Relaxed surfaces of MoTe2 (Pmn21)

Miller indices refer to the conventional cell with roughly a = 3.5 Å, b = 6.4 Å, c = 14.2 Å. A slab's termination, or an adsorbate's site, needn't be the most stable one. Unless it was free, the lattice is the bulk crystal's, which may come from another functional.

A (001) slab (4 Mo and 8 Te atoms), relaxed in r2SCAN with the first 4 atoms held:
12
Lattice="3.4939 0 0 0 6.3236 0 0 0 25.7551" pbc="T T F"
Te 0 4.117 10.785
Te 1.747 0.923 11.392
Te 1.747 4.408 14.363
Te 0 1.289 14.967
Te 0 1.914 7.28
Te 1.747 5.034 7.859
Mo 1.747 2.555 9.229
Mo 0 0.275 9.436
Mo 0 3.769 16.32
Mo 1.747 6.048 16.523
Te 1.747 2.202 17.894
Te 0 5.409 18.474

A (001) slab (4 Mo and 8 Te atoms), relaxed in r2SCAN with the first 6 atoms held:
12
Lattice="3.4939 0 0 0 6.3236 0 0 0 25.7551" pbc="T T F"
Te 0 1.914 6.03
Te 1.747 5.034 6.609
Mo 1.747 2.555 7.979
Mo 0 0.275 8.186
Te 0 4.117 9.535
Te 1.747 0.923 10.142
Te 1.747 4.178 13.513
Te 0 1.064 14.103
Mo 0 3.541 15.468
Mo 1.747 5.821 15.668
Te 1.747 1.974 17.041
Te 0 5.184 17.619

A (001) slab with O added as an adsorbate (8 Mo, 1 O and 16 Te atoms), relaxed in r2SCAN with the first 12 atoms held:
25
Lattice="-6.9878 0 0 -3.4939 -6.3236 0 0 0 25.7551" pbc="T T F"
Te -6.988 -0.914 6.031
Te -3.494 -0.914 6.031
Te -8.735 -4.121 6.611
Te -5.241 -4.121 6.611
Mo -5.241 -0.276 7.982
Mo -1.747 -0.276 7.982
Mo -6.988 -2.555 8.185
Mo -3.494 -2.555 8.185
Te -6.988 -5.035 9.538
Te -3.494 -5.035 9.538
Te -5.241 -1.915 10.142
Te -1.747 -1.915 10.142
Te -8.735 -5.3 13.504
Te -5.241 -5.297 13.542
Te -6.981 -2.103 14.134
Te -3.5 -2.103 14.134
Mo -7.024 -5.93 15.476
Mo -3.457 -5.93 15.476
Mo -8.735 -3.69 15.697
Mo -5.241 -3.671 15.702
Te -1.747 -1.213 16.892
Te -5.241 -1.179 17.082
Te -6.989 -4.326 17.654
Te -3.492 -4.326 17.654
O -1.747 -0.936 18.699

A (001) slab with O2H added as an adsorbate (1 H, 8 Mo, 2 O and 16 Te atoms), relaxed in r2SCAN with the first 12 atoms held:
27
Lattice="-6.9878 0 0 -3.4939 -6.3236 0 0 0 25.7551" pbc="T T F"
Te -6.988 -0.914 6.031
Te -3.494 -0.914 6.031
Te -8.735 -4.121 6.611
Te -5.241 -4.121 6.611
Mo -5.241 -0.276 7.982
Mo -1.747 -0.276 7.982
Mo -6.988 -2.555 8.185
Mo -3.494 -2.555 8.185
Te -6.988 -5.035 9.538
Te -3.494 -5.035 9.538
Te -5.241 -1.915 10.142
Te -1.747 -1.915 10.142
Te -8.727 -4.631 13.435
Te -5.232 -4.783 13.639
Te -6.923 -1.519 14.116
Te -3.549 -1.525 14.107
Mo -7.183 -5.369 15.486
Mo -3.281 -5.36 15.491
Mo -5.234 -3.137 15.732
Mo -1.741 -3.079 15.662
Te -1.746 -0.536 16.677
Te -5.231 -0.63 17.156
Te -7.012 -3.753 17.644
Te -3.453 -3.736 17.647
O -1.936 -0.182 18.698
O -0.98 -0.95 19.448
H -0.23 -0.336 19.509

A (001) slab (8 Mo and 16 Te atoms), relaxed in r2SCAN with the first 12 atoms held:
24
Lattice="-6.9878 0 0 -3.4939 -6.3236 0 0 0 25.7551" pbc="T T F"
Te -6.988 -4.409 6.03
Te -3.494 -4.409 6.03
Te -5.241 -1.289 6.609
Te -1.747 -1.289 6.609
Mo -8.735 -3.769 7.979
Mo -5.241 -3.769 7.979
Mo -6.988 -6.049 8.186
Mo -3.494 -6.049 8.186
Te -6.988 -2.207 9.535
Te -3.494 -2.207 9.535
Te -8.735 -5.401 10.142
Te -5.241 -5.401 10.142
Te -5.235 -2.129 13.517
Te -1.741 -2.126 13.519
Te -6.983 -5.241 14.105
Te -3.488 -5.24 14.105
Mo -6.98 -2.763 15.474
Mo -3.49 -2.764 15.474
Mo -5.235 -0.481 15.668
Mo -1.741 -0.48 15.668
Te -8.729 -4.327 17.045
Te -5.235 -4.327 17.047
Te -6.982 -1.115 17.621
Te -3.488 -1.115 17.621
